Relaxed point defects in Hf2In2N (P-6m2)

Each is one defect in a periodic cell, named by the atoms that it adds and removes. Nearby atoms may have rearranged, and its site needn't be the most stable one. Unless it was free, the lattice is the bulk crystal's, which may come from another functional.

One interstitial He atom (HeHf28In28N14), relaxed in r2SCAN with the lattice free:
71
Lattice="6.5129 5.6403 0 1.6282 -8.4605 0 0 0 -20.5025" pbc="T T T"
In 3.249 -5.67 -17.653
In 8.126 -2.806 -17.653
In 6.54 -0.001 -17.653
In 1.635 -2.803 -17.625
In 4.864 -2.833 -17.625
In 3.276 -0.021 -17.625
In 4.886 2.815 -17.617
Hf 1.63 -6.586 -15.186
Hf 3.259 -3.77 -15.181
Hf 6.514 -3.762 -15.183
Hf 1.626 -0.944 -15.181
Hf 4.89 -0.943 -15.181
Hf 3.255 1.872 -15.183
Hf 6.518 1.873 -15.183
N 1.63 -4.705 -13.943
N 4.889 -4.706 -13.946
N 3.258 -1.886 -13.949
N 6.514 -1.886 -13.943
N 1.631 0.934 -13.943
N 4.885 0.937 -13.946
N 6.513 3.752 -13.946
Hf 3.258 -5.646 -12.709
Hf 1.63 -2.824 -12.708
Hf 4.885 -2.826 -12.708
Hf 0.001 -0.005 -12.709
Hf 3.259 -0.007 -12.708
Hf 6.515 -0.005 -12.709
Hf 4.886 2.815 -12.709
In 1.63 -6.586 -10.275
In 3.257 -3.766 -10.275
In 6.513 -3.768 -10.275
In 1.63 -0.944 -10.275
In 4.888 -0.947 -10.275
In 3.261 1.874 -10.275
In 6.514 1.877 -10.275
Hf 3.258 -5.646 -7.841
Hf 1.631 -2.824 -7.842
Hf 4.885 -2.826 -7.842
Hf 0.002 -0.005 -7.841
Hf 3.259 -0.007 -7.842
Hf 6.515 -0.005 -7.841
Hf 4.886 2.815 -7.841
N 1.63 -4.705 -6.606
N 4.889 -4.706 -6.604
N 3.258 -1.886 -6.601
N 6.515 -1.886 -6.606
N 1.631 0.935 -6.606
N 4.885 0.937 -6.604
N 6.513 3.753 -6.604
Hf 1.63 -6.586 -5.363
Hf 3.259 -3.77 -5.369
Hf 6.514 -3.762 -5.367
Hf 1.626 -0.944 -5.369
Hf 4.89 -0.943 -5.369
Hf 3.255 1.872 -5.367
Hf 6.518 1.873 -5.367
In 3.25 -5.67 -2.898
In 1.634 -2.803 -2.924
In 4.865 -2.833 -2.924
In 8.126 -2.806 -2.898
In 3.276 -0.021 -2.924
In 6.54 0 -2.898
In 4.886 2.815 -2.932
He 1.63 -6.586 -0.034
In 3.651 -5.249 -0.024
In 1.645 -3.142 -0.024
In 5.153 -2.655 -0.024
In 0.149 -0.544 -0.024
In 2.977 0.139 -0.024
In 5.974 0.136 -0.024
In 4.886 2.815 -0.023
